Relaxed surfaces of Ge3N4 (P31c)

Miller indices refer to the conventional cell with roughly a = 8.2 Å, c = 5.9 Å. A slab's termination, or an adsorbate's site, needn't be the most stable one. Unless it was free, the lattice is the bulk crystal's, which may come from another functional.

A (10-10) slab with CO added as an adsorbate (1 C, 48 Ge, 64 N and 1 O atoms), relaxed in r2SCAN with the first 60 atoms held:
114
Lattice="5.9397 8.2146 0 -5.9397 8.2146 0 0 0 28.128" pbc="T T F"
N -0.993 5.616 5.444
N -0.993 13.83 5.444
N -1.528 2.662 5.621
N -1.528 10.876 5.621
N -2.896 8.143 6.127
N 3.044 8.143 6.127
Ge -0.726 4.048 6.276
Ge -0.726 12.262 6.276
Ge -1.961 6.634 6.452
Ge 3.979 6.634 6.452
Ge -1.754 9.576 6.806
Ge 4.186 9.576 6.806
Ge -4.333 8.536 7.485
Ge 1.607 8.536 7.485
N -0.069 1.145 7.789
N -0.069 9.36 7.789
N 0.236 4.118 7.878
N 0.236 12.333 7.878
N -3.118 9.791 8.063
N 2.821 9.791 8.063
N -1.532 6.465 8.228
N 4.407 6.465 8.228
N -4.411 6.924 8.415
N 1.529 6.924 8.415
Ge 0.108 5.78 8.721
Ge 0.108 13.994 8.721
Ge 0.124 2.608 9.006
Ge 0.124 10.823 9.006
Ge -2.857 6.794 9.43
Ge 3.083 6.794 9.43
Ge -2.856 9.957 9.828
Ge 3.083 9.957 9.828
N -1.426 2.857 10.05
N -1.426 11.072 10.05
N 1.428 2.4 10.334
N 1.428 10.615 10.334
N -0.095 5.398 10.514
N -2.551 8.255 10.478
N 3.389 8.255 10.478
N -0.095 13.613 10.514
N -3.077 5.42 10.608
N 2.863 5.42 10.608
Ge -1.585 4.425 10.994
Ge -1.585 12.639 10.994
Ge 1.339 5.499 11.638
Ge 1.339 13.713 11.638
Ge 1.247 2.407 12.172
Ge 1.247 10.622 12.172
Ge -2.898 7.998 12.258
Ge 3.042 7.998 12.258
N -4.504 7.126 12.497
N 1.436 7.126 12.497
N -0.205 1.528 12.847
N -1.652 4.114 12.8
N 1.318 4.114 12.828
N -3.174 9.743 12.781
N -0.205 9.743 12.847
N 2.765 9.743 12.781
N -1.652 12.328 12.8
N 1.318 12.328 12.828
N -1.528 7.133 13.135
N 4.403 7.13 13.143
Ge 0.078 8.008 13.385
Ge -1.731 10.626 13.441
Ge 0.076 16.212 13.388
Ge -1.716 2.399 13.458
Ge -1.602 5.504 13.986
Ge -1.636 13.712 13.999
Ge 1.387 4.414 14.645
Ge 1.387 12.636 14.615
N -0.079 5.445 15.031
N -0.088 13.63 14.991
N -3.034 5.34 15.101
N 2.88 5.394 15.143
N -5.506 8.229 15.176
N 0.405 8.297 15.17
N -1.559 2.322 15.312
N -1.593 10.664 15.266
N 1.499 2.853 15.6
N 1.494 11.089 15.583
Ge 0.039 9.996 15.803
Ge 0.108 1.697 15.873
Ge 0.161 6.82 16.22
Ge 0.168 14.951 16.201
Ge -2.872 10.859 16.642
Ge 3.051 10.851 16.561
Ge -2.788 5.732 16.876
Ge 3.064 5.797 16.947
N -1.44 6.937 17.141
N 4.596 6.827 17.251
N -4.437 6.363 17.401
N 1.507 6.664 17.431
N -0.436 9.955 17.535
N -0.121 1.49 17.648
N -2.628 4.064 17.72
N -3.126 9.333 17.76
N -2.897 12.363 17.798
N 2.493 9.576 17.901
Ge -1.491 8.523 18.087
Ge 4.941 8.267 18.358
C 3.142 8.798 18.718
Ge -4.623 9.6 18.872
Ge 0.765 9.841 18.914
Ge -4.571 6.614 19.211
Ge 1.081 6.927 19.242
Ge 2.382 12.295 19.335
Ge 2.005 4.112 19.395
N -0.166 8.276 19.452
N -5.544 8.052 19.604
O 2.542 8.179 19.676
N 1.212 11.183 19.971
N 1.526 2.603 20.111
N -3.448 5.683 20.132
N 1.462 5.551 20.231

A (10-10) slab with CO added as an adsorbate (1 C, 48 Ge, 64 N and 1 O atoms), relaxed in r2SCAN with the first 60 atoms held:
114
Lattice="5.9397 8.2146 0 -5.9397 8.2146 0 0 0 28.128" pbc="T T F"
N -0.993 5.616 5.444
N -0.993 13.83 5.444
N -1.528 2.662 5.621
N -1.528 10.876 5.621
N -2.896 8.143 6.127
N 3.044 8.143 6.127
Ge -0.726 4.048 6.276
Ge -0.726 12.262 6.276
Ge -1.961 6.634 6.452
Ge 3.979 6.634 6.452
Ge -1.754 9.576 6.806
Ge 4.186 9.576 6.806
Ge -4.333 8.536 7.485
Ge 1.607 8.536 7.485
N -0.069 1.145 7.789
N -0.069 9.36 7.789
N 0.236 4.118 7.878
N 0.236 12.333 7.878
N -3.118 9.791 8.063
N 2.821 9.791 8.063
N -1.532 6.465 8.228
N 4.407 6.465 8.228
N -4.411 6.924 8.415
N 1.529 6.924 8.415
Ge 0.108 5.78 8.721
Ge 0.108 13.994 8.721
Ge 0.124 2.608 9.006
Ge 0.124 10.823 9.006
Ge -2.857 6.794 9.43
Ge 3.083 6.794 9.43
Ge -2.856 9.957 9.828
Ge 3.083 9.957 9.828
N -1.426 2.857 10.05
N -1.426 11.072 10.05
N 1.428 2.4 10.334
N 1.428 10.615 10.334
N -0.095 5.398 10.514
N -2.551 8.255 10.478
N 3.389 8.255 10.478
N -0.095 13.613 10.514
N -3.077 5.42 10.608
N 2.863 5.42 10.608
Ge -1.585 4.425 10.994
Ge -1.585 12.639 10.994
Ge 1.339 5.499 11.638
Ge 1.339 13.713 11.638
Ge 1.247 2.407 12.172
Ge 1.247 10.622 12.172
Ge -2.898 7.998 12.258
Ge 3.042 7.998 12.258
N -4.504 7.126 12.497
N 1.436 7.126 12.497
N -0.205 1.528 12.847
N -1.652 4.114 12.8
N 1.318 4.114 12.828
N -3.174 9.743 12.781
N -0.205 9.743 12.847
N 2.765 9.743 12.781
N -1.652 12.328 12.8
N 1.318 12.328 12.828
N -1.537 7.13 13.146
N 4.408 7.128 13.124
Ge -1.726 2.409 13.445
Ge 0.077 7.995 13.394
Ge 0.073 16.215 13.367
Ge -1.714 10.616 13.45
Ge -1.64 5.5 14.005
Ge -1.634 13.717 13.978
Ge 1.352 4.456 14.62
Ge 1.362 12.617 14.644
N -0.117 13.637 15.015
N -3.082 5.369 15.118
N -0.124 5.439 15.058
N 2.864 5.399 15.092
N -5.531 8.267 15.149
N 0.441 8.233 15.18
N -1.575 2.406 15.281
N -1.543 10.575 15.287
N 1.497 2.878 15.525
N 1.488 11.07 15.639
Ge 0.08 1.757 15.784
Ge 0.088 9.908 15.865
Ge 0.12 15.012 16.187
Ge 0.095 6.804 16.276
Ge -2.903 10.814 16.521
Ge 3.08 10.838 16.624
Ge -2.872 5.773 16.908
Ge 3.112 5.75 16.874
N -1.492 6.95 17.204
N 4.497 6.932 17.187
N -4.51 6.47 17.399
N 1.472 6.407 17.456
N -0.22 1.647 17.551
N -0.166 9.575 17.624
N -3.196 9.378 17.678
N -2.643 12.28 17.661
N -2.75 4.123 17.764
N 2.891 9.358 17.821
Ge 4.563 8.545 18.116
Ge -1.614 8.562 18.176
Ge -4.773 9.62 18.767
Ge 1.268 9.564 18.807
Ge 0.967 14.87 19.168
Ge 2.496 3.937 19.327
Ge 1.461 6.542 19.275
Ge 2.18 12.295 19.339
N -5.893 8.183 19.454
N 0.644 8.056 19.791
C -0.78 7.944 19.936
N 1.539 2.651 19.98
N 1.361 10.907 19.95
N 2.498 5.518 20.183
N 1.874 13.833 20.202
O -1.318 7.328 20.803

A (10-10) slab with CO added as an adsorbate (1 C, 48 Ge, 64 N and 1 O atoms), relaxed in r2SCAN with the first 60 atoms held:
114
Lattice="5.9397 8.2146 0 -5.9397 8.2146 0 0 0 28.128" pbc="T T F"
N -0.993 5.616 5.444
N -0.993 13.83 5.444
N -1.528 2.662 5.621
N -1.528 10.876 5.621
N -2.896 8.143 6.127
N 3.044 8.143 6.127
Ge -0.726 4.048 6.276
Ge -0.726 12.262 6.276
Ge -1.961 6.634 6.452
Ge 3.979 6.634 6.452
Ge -1.754 9.576 6.806
Ge 4.186 9.576 6.806
Ge -4.333 8.536 7.485
Ge 1.607 8.536 7.485
N -0.069 1.145 7.789
N -0.069 9.36 7.789
N 0.236 4.118 7.878
N 0.236 12.333 7.878
N -3.118 9.791 8.063
N 2.821 9.791 8.063
N -1.532 6.465 8.228
N 4.407 6.465 8.228
N -4.411 6.924 8.415
N 1.529 6.924 8.415
Ge 0.108 5.78 8.721
Ge 0.108 13.994 8.721
Ge 0.124 2.608 9.006
Ge 0.124 10.823 9.006
Ge -2.857 6.794 9.43
Ge 3.083 6.794 9.43
Ge -2.856 9.957 9.828
Ge 3.083 9.957 9.828
N -1.426 2.857 10.05
N -1.426 11.072 10.05
N 1.428 2.4 10.334
N 1.428 10.615 10.334
N -0.095 5.398 10.514
N -2.551 8.255 10.478
N 3.389 8.255 10.478
N -0.095 13.613 10.514
N -3.077 5.42 10.608
N 2.863 5.42 10.608
Ge -1.585 4.425 10.994
Ge -1.585 12.639 10.994
Ge 1.339 5.499 11.638
Ge 1.339 13.713 11.638
Ge 1.247 2.407 12.172
Ge 1.247 10.622 12.172
Ge -2.898 7.998 12.258
Ge 3.042 7.998 12.258
N -4.504 7.126 12.497
N 1.436 7.126 12.497
N -0.205 1.528 12.847
N -1.652 4.114 12.8
N 1.318 4.114 12.828
N -3.174 9.743 12.781
N -0.205 9.743 12.847
N 2.765 9.743 12.781
N -1.652 12.328 12.8
N 1.318 12.328 12.828
N -1.537 7.123 13.129
N 4.404 7.124 13.134
Ge 0.068 7.994 13.371
Ge -1.72 10.621 13.437
Ge 0.071 16.212 13.374
Ge -1.724 2.407 13.457
Ge -1.626 5.498 13.997
Ge -1.632 13.711 14
Ge 1.383 4.435 14.63
Ge 1.392 12.636 14.634
N -0.104 5.425 15.025
N -0.099 13.633 15.021
N -3.056 5.395 15.13
N 2.872 5.403 15.127
N 0.39 8.244 15.16
N -5.531 8.255 15.16
N -1.554 2.4 15.297
N -1.541 10.605 15.265
N 1.544 11.054 15.55
N 1.526 2.858 15.559
Ge 0.098 1.745 15.803
Ge 0.108 9.955 15.798
Ge 0.174 6.781 16.223
Ge 0.121 15 16.205
Ge -2.855 10.803 16.551
Ge 3.067 10.789 16.624
Ge -2.855 5.733 16.935
Ge 3.04 5.809 16.933
N 4.513 6.903 17.236
N -4.478 6.48 17.404
N -1.369 6.813 17.365
N 1.42 6.43 17.494
N -0.166 1.599 17.575
N -0.156 9.805 17.555
N -2.645 12.305 17.675
N -2.795 4.071 17.769
N 2.884 9.311 17.814
N -3.058 9.36 17.782
Ge 4.563 8.53 18.136
Ge -1.381 8.577 18.168
Ge 1.182 9.427 18.829
Ge -4.728 9.561 18.796
Ge 0.192 6.232 19.085
Ge 0.972 14.811 19.168
Ge 2.61 3.824 19.323
Ge 2.156 12.16 19.358
N -5.853 8.144 19.493
N -0.05 8.094 19.454
N 1.579 2.626 20.013
N 1.447 10.73 20.021
N 1.809 13.71 20.2
N 3.107 5.28 20.289
C 3.013 5.447 21.498
O 2.968 5.699 22.626

A (10-10) slab (48 Ge and 64 N atoms), relaxed in r2SCAN with the first 60 atoms held:
112
Lattice="5.9397 8.2146 0 -5.9397 8.2146 0 0 0 28.128" pbc="T T F"
N -0.993 5.616 5.444
N -0.993 13.83 5.444
N -1.528 2.662 5.621
N -1.528 10.876 5.621
N -2.896 8.143 6.127
N 3.044 8.143 6.127
Ge -0.726 4.048 6.276
Ge -0.726 12.262 6.276
Ge -1.961 6.634 6.452
Ge 3.979 6.634 6.452
Ge -1.754 9.576 6.806
Ge 4.186 9.576 6.806
Ge -4.333 8.536 7.485
Ge 1.607 8.536 7.485
N -0.069 1.145 7.789
N -0.069 9.36 7.789
N 0.236 4.118 7.878
N 0.236 12.333 7.878
N -3.118 9.791 8.063
N 2.821 9.791 8.063
N -1.532 6.465 8.228
N 4.407 6.465 8.228
N -4.411 6.924 8.415
N 1.529 6.924 8.415
Ge 0.108 5.78 8.721
Ge 0.108 13.994 8.721
Ge 0.124 2.608 9.006
Ge 0.124 10.823 9.006
Ge -2.857 6.794 9.43
Ge 3.083 6.794 9.43
Ge -2.856 9.957 9.828
Ge 3.083 9.957 9.828
N -1.426 2.857 10.05
N -1.426 11.072 10.05
N 1.428 2.4 10.334
N 1.428 10.615 10.334
N -0.095 5.398 10.514
N -2.551 8.255 10.478
N 3.389 8.255 10.478
N -0.095 13.613 10.514
N -3.077 5.42 10.608
N 2.863 5.42 10.608
Ge -1.585 4.425 10.994
Ge -1.585 12.639 10.994
Ge 1.339 5.499 11.638
Ge 1.339 13.713 11.638
Ge 1.247 2.407 12.172
Ge 1.247 10.622 12.172
Ge -2.898 7.998 12.258
Ge 3.042 7.998 12.258
N -4.504 7.126 12.497
N 1.436 7.126 12.497
N -0.205 1.528 12.847
N -1.652 4.114 12.8
N 1.318 4.114 12.828
N -3.174 9.743 12.781
N -0.205 9.743 12.847
N 2.765 9.743 12.781
N -1.652 12.328 12.8
N 1.318 12.328 12.828
N -1.534 7.126 13.13
N 4.406 7.126 13.13
Ge 0.072 7.998 13.37
Ge 0.072 16.213 13.37
Ge -1.723 2.407 13.456
Ge -1.723 10.622 13.456
Ge -1.631 5.499 13.99
Ge -1.631 13.713 13.99
Ge 1.385 4.424 14.634
Ge 1.385 12.639 14.634
N -0.108 5.419 15.021
N -0.107 13.634 15.021
N -3.065 5.398 15.114
N 2.874 5.399 15.114
N -5.521 8.255 15.15
N 0.418 8.254 15.151
N -1.542 2.401 15.294
N -1.541 10.615 15.294
N 1.544 2.857 15.577
N 1.544 11.07 15.576
Ge 0.114 1.742 15.8
Ge 0.114 9.956 15.8
Ge 0.112 6.793 16.198
Ge 0.113 15.008 16.198
Ge -2.845 10.823 16.622
Ge 3.093 10.822 16.622
Ge -2.864 5.779 16.907
Ge 3.077 5.78 16.907
N -1.442 6.922 17.214
N 4.499 6.923 17.214
N -4.502 6.467 17.401
N 1.437 6.465 17.401
N -0.147 1.575 17.566
N -0.147 9.789 17.566
N -2.738 4.117 17.752
N -3.038 9.36 17.84
N 2.901 9.359 17.84
N -2.735 12.333 17.751
Ge -1.363 8.535 18.144
Ge 4.577 8.535 18.145
Ge -4.723 9.576 18.823
Ge 1.217 9.574 18.824
Ge 1.008 6.633 19.176
Ge 1.006 14.847 19.176
Ge 2.243 4.048 19.353
Ge 2.239 12.26 19.354
N -5.867 8.144 19.503
N 0.073 8.143 19.503
N 1.443 2.661 20.009
N 1.444 10.871 20.012
N -3.974 5.611 20.187
N 1.977 5.616 20.184

A (10-10) slab (48 Ge and 64 N atoms), relaxed in HSE06+D4 with the first 60 atoms held:
112
Lattice="5.9397 8.2146 0 -5.9397 8.2146 0 0 0 28.128" pbc="T T F"
N -0.993 5.616 5.444
N -0.993 13.83 5.444
N -1.528 2.662 5.621
N -1.528 10.876 5.621
N -2.896 8.143 6.127
N 3.044 8.143 6.127
Ge -0.726 4.048 6.276
Ge -0.726 12.262 6.276
Ge -1.961 6.634 6.452
Ge 3.979 6.634 6.452
Ge -1.754 9.576 6.806
Ge 4.186 9.576 6.806
Ge -4.333 8.536 7.485
Ge 1.607 8.536 7.485
N -0.069 1.145 7.789
N -0.069 9.36 7.789
N 0.236 4.118 7.878
N 0.236 12.333 7.878
N -3.118 9.791 8.063
N 2.821 9.791 8.063
N -1.532 6.465 8.228
N 4.407 6.465 8.228
N -4.411 6.924 8.415
N 1.529 6.924 8.415
Ge 0.108 5.78 8.721
Ge 0.108 13.994 8.721
Ge 0.124 2.608 9.006
Ge 0.124 10.823 9.006
Ge -2.857 6.794 9.43
Ge 3.083 6.794 9.43
Ge -2.856 9.957 9.828
Ge 3.083 9.957 9.828
N -1.426 2.857 10.05
N -1.426 11.072 10.05
N 1.428 2.4 10.334
N 1.428 10.615 10.334
N -0.095 5.398 10.514
N -2.551 8.255 10.478
N 3.389 8.255 10.478
N -0.095 13.613 10.514
N -3.077 5.42 10.608
N 2.863 5.42 10.608
Ge -1.585 4.425 10.994
Ge -1.585 12.639 10.994
Ge 1.339 5.499 11.638
Ge 1.339 13.713 11.638
Ge 1.247 2.407 12.172
Ge 1.247 10.622 12.172
Ge -2.898 7.998 12.258
Ge 3.042 7.998 12.258
N -4.504 7.126 12.497
N 1.436 7.126 12.497
N -0.205 1.528 12.847
N -1.652 4.114 12.8
N 1.318 4.114 12.828
N -3.174 9.743 12.781
N -0.205 9.743 12.847
N 2.765 9.743 12.781
N -1.652 12.328 12.8
N 1.318 12.328 12.828
N -1.533 7.123 13.113
N 4.406 7.123 13.113
Ge 0.068 7.997 13.348
Ge 0.068 16.211 13.348
Ge -1.724 2.409 13.438
Ge -1.724 10.623 13.438
Ge -1.627 5.5 13.974
Ge -1.627 13.715 13.974
Ge 1.387 4.432 14.62
Ge 1.387 12.647 14.62
N -0.103 5.428 14.994
N -0.103 13.642 14.994
N -3.064 5.405 15.082
N 2.875 5.405 15.082
N -5.528 8.262 15.119
N 0.411 8.262 15.119
N -1.538 2.41 15.264
N -1.538 10.624 15.264
N 1.547 2.861 15.543
N 1.547 11.075 15.543
Ge 0.117 1.75 15.751
Ge 0.117 9.965 15.751
Ge 0.116 6.804 16.159
Ge 0.116 15.018 16.159
Ge -2.841 10.829 16.579
Ge 3.098 10.829 16.579
Ge -2.857 5.789 16.864
Ge 3.083 5.789 16.864
N -1.438 6.93 17.167
N 4.502 6.93 17.167
N -4.494 6.476 17.346
N 1.445 6.476 17.346
N -0.15 1.584 17.51
N -0.15 9.798 17.51
N -2.736 4.127 17.694
N -2.736 12.341 17.694
N -3.032 9.369 17.788
N 2.907 9.369 17.788
Ge -1.361 8.545 18.08
Ge 4.578 8.545 18.08
Ge -4.724 9.584 18.753
Ge 1.216 9.584 18.753
Ge 1.011 6.646 19.11
Ge 1.011 14.86 19.11
Ge 2.242 4.057 19.282
Ge 2.242 12.272 19.282
N -5.863 8.15 19.417
N 0.077 8.15 19.417
N 1.451 2.669 19.924
N 1.451 10.883 19.924
N -3.958 5.625 20.098
N 1.982 5.625 20.098

A (10-10) slab with CO added as an adsorbate (1 C, 48 Ge, 64 N and 1 O atoms), relaxed in HSE06+D4 with the first 60 atoms held:
114
Lattice="5.9397 8.2146 0 -5.9397 8.2146 0 0 0 28.128" pbc="T T F"
N -0.993 5.616 5.444
N -0.993 13.83 5.444
N -1.528 2.662 5.621
N -1.528 10.876 5.621
N -2.896 8.143 6.127
N 3.044 8.143 6.127
Ge -0.726 4.048 6.276
Ge -0.726 12.262 6.276
Ge -1.961 6.634 6.452
Ge 3.979 6.634 6.452
Ge -1.754 9.576 6.806
Ge 4.186 9.576 6.806
Ge -4.333 8.536 7.485
Ge 1.607 8.536 7.485
N -0.069 1.145 7.789
N -0.069 9.36 7.789
N 0.236 4.118 7.878
N 0.236 12.333 7.878
N -3.118 9.791 8.063
N 2.821 9.791 8.063
N -1.532 6.465 8.228
N 4.407 6.465 8.228
N -4.411 6.924 8.415
N 1.529 6.924 8.415
Ge 0.108 5.78 8.721
Ge 0.108 13.994 8.721
Ge 0.124 2.608 9.006
Ge 0.124 10.823 9.006
Ge -2.857 6.794 9.43
Ge 3.083 6.794 9.43
Ge -2.856 9.957 9.828
Ge 3.083 9.957 9.828
N -1.426 2.857 10.05
N -1.426 11.072 10.05
N 1.428 2.4 10.334
N 1.428 10.615 10.334
N -0.095 5.398 10.514
N -2.551 8.255 10.478
N 3.389 8.255 10.478
N -0.095 13.613 10.514
N -3.077 5.42 10.608
N 2.863 5.42 10.608
Ge -1.585 4.425 10.994
Ge -1.585 12.639 10.994
Ge 1.339 5.499 11.638
Ge 1.339 13.713 11.638
Ge 1.247 2.407 12.172
Ge 1.247 10.622 12.172
Ge -2.898 7.998 12.258
Ge 3.042 7.998 12.258
N -4.504 7.126 12.497
N 1.436 7.126 12.497
N -0.205 1.528 12.847
N -1.652 4.114 12.8
N 1.318 4.114 12.828
N -3.174 9.743 12.781
N -0.205 9.743 12.847
N 2.765 9.743 12.781
N -1.652 12.328 12.8
N 1.318 12.328 12.828
N -1.527 7.13 13.119
N 4.404 7.128 13.127
Ge -1.716 2.401 13.442
Ge 0.074 8.006 13.366
Ge -1.731 10.628 13.423
Ge 0.071 16.21 13.368
Ge -1.599 5.506 13.97
Ge -1.633 13.713 13.982
Ge 1.388 4.42 14.631
Ge 1.388 12.644 14.601
N -0.075 5.452 15.005
N -0.085 13.638 14.963
N -3.032 5.344 15.072
N 2.881 5.398 15.111
N -5.512 8.235 15.146
N 0.397 8.304 15.141
N -1.591 10.672 15.237
N -1.557 2.325 15.283
N 1.495 11.091 15.547
N 1.5 2.856 15.568
Ge 0.11 1.702 15.828
Ge 0.04 10.003 15.758
Ge 0.166 6.828 16.183
Ge 0.172 14.959 16.163
Ge 3.051 10.857 16.515
Ge -2.868 10.863 16.6
Ge -2.782 5.74 16.836
Ge 3.072 5.804 16.904
N -1.437 6.943 17.095
N 4.6 6.832 17.206
N -4.432 6.366 17.35
N 1.518 6.673 17.378
N -0.441 9.966 17.482
N -0.119 1.491 17.596
N -2.628 4.069 17.664
N -3.119 9.338 17.71
N -2.895 12.37 17.742
N 2.491 9.581 17.839
Ge -1.487 8.532 18.025
Ge 4.939 8.275 18.298
C 3.138 8.809 18.652
Ge -4.623 9.6 18.805
Ge 0.765 9.849 18.847
Ge -4.57 6.622 19.148
Ge 1.092 6.942 19.179
Ge 2.007 4.119 19.324
Ge 2.385 12.304 19.266
N -0.157 8.284 19.37
N -5.543 8.054 19.528
O 2.542 8.195 19.606
N 1.218 11.194 19.886
N 1.536 2.609 20.024
N -3.434 5.692 20.041
N 1.469 5.557 20.147

A (10-10) slab (12 Ge and 16 N atoms), relaxed in RPBE with the first 14 atoms held:
28
Lattice="6.0463 0 0 0 8.3585 0 0 0 21.1387" pbc="T T F"
N 5.791 1.355 9.238
N 2.768 1.304 9.268
N 0.375 4.179 9.363
N 4.394 6.545 9.438
N 1.37 7.111 9.765
Ge 6.04 5.875 10.053
Ge 6.04 2.734 10.486
Ge 3.016 6.914 10.652
Ge 3.016 1.696 11.086
N 4.394 2.932 11.374
N 1.37 2.366 11.701
N 3.398 0 11.776
N 2.768 5.535 11.901
N 5.791 5.483 11.871
N 3.951 0.023 6.84
N 5.714 5.744 6.853
N 4.294 3.001 7.132
Ge 4.532 6.872 7.529
Ge 5.481 4.157 7.68
Ge 4.208 1.413 7.977
Ge 1.23 0.405 9.086
Ge 4.254 4.585 12.053
Ge 1.185 5.592 13.161
Ge 2.457 8.336 13.459
Ge 1.508 2.693 13.61
N 1.271 7.18 14.007
N 2.691 1.564 14.285
N 0.928 4.202 14.299

A (10-10) slab with H added as an adsorbate (12 Ge, 1 H and 16 N atoms, net moment 0.7 μB), relaxed in RPBE with the first 15 atoms held:
29
Lattice="6.0463 0 0 0 8.3585 0 0 0 21.1387" pbc="T T F"
N 3.951 0.023 5.59
N 5.714 5.744 5.603
N 4.294 3.001 5.882
Ge 4.532 6.872 6.279
Ge 5.481 4.157 6.43
Ge 4.208 1.413 6.727
Ge 1.23 0.405 7.836
N 2.768 1.304 8.018
N 5.791 1.355 7.988
N 0.375 4.179 8.113
N 4.394 6.545 8.188
N 1.37 7.111 8.515
Ge 6.04 5.875 8.803
Ge 6.04 2.734 9.236
Ge 3.016 6.914 9.402
Ge 3.035 1.765 9.801
N 4.425 2.936 10.152
N 1.374 2.343 10.462
N 3.27 0.036 10.6
N 2.718 5.461 10.568
N 5.761 5.655 10.636
Ge 4.289 4.563 11.18
Ge 1.215 5.464 11.733
Ge 2.436 0.029 12.224
Ge 1.428 2.675 12.34
N 1.624 6.922 12.823
N 0.78 4.185 12.97
N 2.318 1.457 13.281
H 1.123 7.045 13.703

A (10-10) slab with H added as an adsorbate (12 Ge, 1 H and 16 N atoms, net moment 0.7 μB), relaxed in RPBE with the first 15 atoms held:
29
Lattice="6.0463 0 0 0 8.3585 0 0 0 21.1387" pbc="T T F"
N 3.951 0.023 5.59
N 5.714 5.744 5.603
N 4.294 3.001 5.882
Ge 4.532 6.872 6.279
Ge 5.481 4.157 6.43
Ge 4.208 1.413 6.727
Ge 1.23 0.405 7.836
N 2.768 1.304 8.018
N 5.791 1.355 7.988
N 0.375 4.179 8.113
N 4.394 6.545 8.188
N 1.37 7.111 8.515
Ge 6.04 5.875 8.803
Ge 6.04 2.734 9.236
Ge 3.016 6.914 9.402
Ge 3.068 1.688 9.838
H 2.465 4.589 9.914
N 4.47 2.866 10.216
N 1.421 2.408 10.407
N 2.714 5.36 10.551
N 5.776 5.698 10.631
N 3.207 8.336 10.649
Ge 4.609 4.406 11.415
Ge 1.18 5.574 11.836
Ge 1.259 2.608 12.268
Ge 2.342 8.265 12.335
N 0.316 4.091 12.697
N 1.628 6.828 13.044
N 2.198 1.476 13.236

A (10-10) slab (12 Ge and 16 N atoms), relaxed in RPBE with the first 15 atoms held:
28
Lattice="6.0463 0 0 0 8.3585 0 0 0 21.1387" pbc="T T F"
N 3.951 0.023 5.59
N 5.714 5.744 5.603
N 4.294 3.001 5.882
Ge 4.532 6.872 6.279
Ge 5.481 4.157 6.43
Ge 4.208 1.413 6.727
Ge 1.23 0.405 7.836
N 2.768 1.304 8.018
N 5.791 1.355 7.988
N 0.375 4.179 8.113
N 4.394 6.545 8.188
N 1.37 7.111 8.515
Ge 6.04 5.875 8.803
Ge 6.04 2.734 9.236
Ge 3.016 6.914 9.402
Ge 3.01 1.738 9.854
N 4.462 2.872 10.242
N 1.357 2.421 10.421
N 5.8 5.832 10.596
N 3.125 0.031 10.667
N 2.835 5.384 10.719
Ge 4.529 4.567 11.137
Ge 1.183 5.567 11.819
Ge 0.912 2.578 12.232
Ge 2.178 8.293 12.325
N 6.029 4.136 12.559
N 1.434 6.867 13.053
N 1.867 1.496 13.241

A (10-10) slab (24 Ge and 32 N atoms), relaxed in r2SCAN with the first 20 atoms held:
56
Lattice="5.9349 0 0 0 8.2087 0 0 0 27.5375" pbc="T T F"
Ge 2.964 6.787 11.195
Ge 2.964 1.668 11.621
N 4.317 2.876 11.911
N 1.349 2.33 12.226
N 3.313 0 12.3
N 2.718 5.435 12.423
N 5.685 5.384 12.394
Ge 4.178 4.439 12.868
Ge 1.21 5.496 13.479
Ge 1.21 2.377 14.059
Ge 2.964 7.963 14.083
N 1.349 7.108 14.354
N 2.718 1.494 14.64
N 5.685 1.494 14.699
N 1.206 4.104 14.669
N 4.173 4.104 14.669
N 4.317 7.108 14.984
Ge 4.178 2.377 15.279
Ge 5.931 7.963 15.255
Ge 4.178 5.496 15.86
N 1.252 2.917 7.254
N 2.811 5.553 7.424
N 1.277 0.035 7.537
Ge 2.739 3.731 7.511
N 5.693 5.569 7.522
Ge 1.28 6.491 7.481
N 4.178 8.195 7.481
N 4.28 2.969 7.902
Ge 5.905 3.805 8.113
Ge 4.229 6.534 8.137
Ge 4.201 1.292 8.715
Ge 1.229 0.402 9.325
N 2.734 1.315 9.835
N 5.674 1.305 9.839
N 0.343 4.104 9.913
N 4.297 6.357 9.994
N 1.363 6.958 10.262
Ge 5.927 5.764 10.614
Ge 5.927 2.683 11.027
Ge 1.264 4.44 16.455
N 5.71 5.397 16.904
N 0.322 0.006 17.023
N 2.717 5.443 16.951
N 4.322 2.335 17.158
N 1.422 2.876 17.403
Ge 0.063 1.716 17.665
Ge 0.088 6.734 18.092
Ge 2.977 2.829 18.441
Ge 2.961 5.7 18.815
N 4.412 6.866 19.052
N 1.467 6.732 19.296
Ge 4.266 0.357 19.457
N 2.765 1.241 19.479
N 5.835 1.208 19.491
N 3.244 4.14 19.592
Ge 1.364 0.215 20.177

A (10-10) slab (24 Ge and 32 N atoms), relaxed in r2SCAN:
56
Lattice="5.9349 0 0 0 8.2087 0 0 0 28.1179" pbc="T T F"
N 4.937 5.611 6.685
N 4.411 2.657 6.858
N 3.038 8.138 7.369
Ge 5.209 4.044 7.516
Ge 3.972 6.629 7.695
Ge 4.182 1.361 8.047
Ge 1.604 0.321 8.727
N 5.865 1.144 9.032
N 0.234 4.115 9.12
N 2.819 1.577 9.306
N 4.403 6.462 9.47
N 1.527 6.919 9.659
Ge 0.107 5.776 9.965
Ge 0.124 2.606 10.249
Ge 3.08 6.789 10.673
Ge 3.082 1.741 11.071
N 4.511 2.855 11.296
N 1.427 2.399 11.578
N 3.388 0.04 11.721
N 5.839 5.396 11.758
N 2.86 5.415 11.851
Ge 4.352 4.421 12.239
Ge 1.338 5.495 12.882
Ge 1.246 2.405 13.416
Ge 3.041 7.993 13.502
N 1.436 7.121 13.742
N 2.763 1.527 14.026
N 4.284 4.112 14.046
N 5.73 1.527 14.092
N 1.317 4.112 14.072
N 4.403 7.121 14.375
Ge 0.074 7.993 14.616
Ge 4.213 2.405 14.702
Ge 4.305 5.495 15.236
Ge 1.384 4.421 15.879
N 5.827 5.415 16.267
N 0.421 0.04 16.397
N 2.872 5.396 16.36
N 4.394 2.399 16.54
N 1.543 2.855 16.822
Ge 0.114 1.741 17.047
Ge 0.113 6.789 17.444
Ge 3.092 2.606 17.869
Ge 3.074 5.776 18.153
N 4.495 6.919 18.459
N 1.436 6.462 18.648
N 5.787 1.577 18.812
N 3.201 4.115 18.998
N 2.897 1.144 19.086
Ge 4.572 0.321 19.391
Ge 1.215 1.361 20.07
Ge 1.005 6.629 20.423
Ge 2.242 4.044 20.601
N 0.07 8.138 20.749
N 1.443 2.657 21.259
N 1.97 5.611 21.433
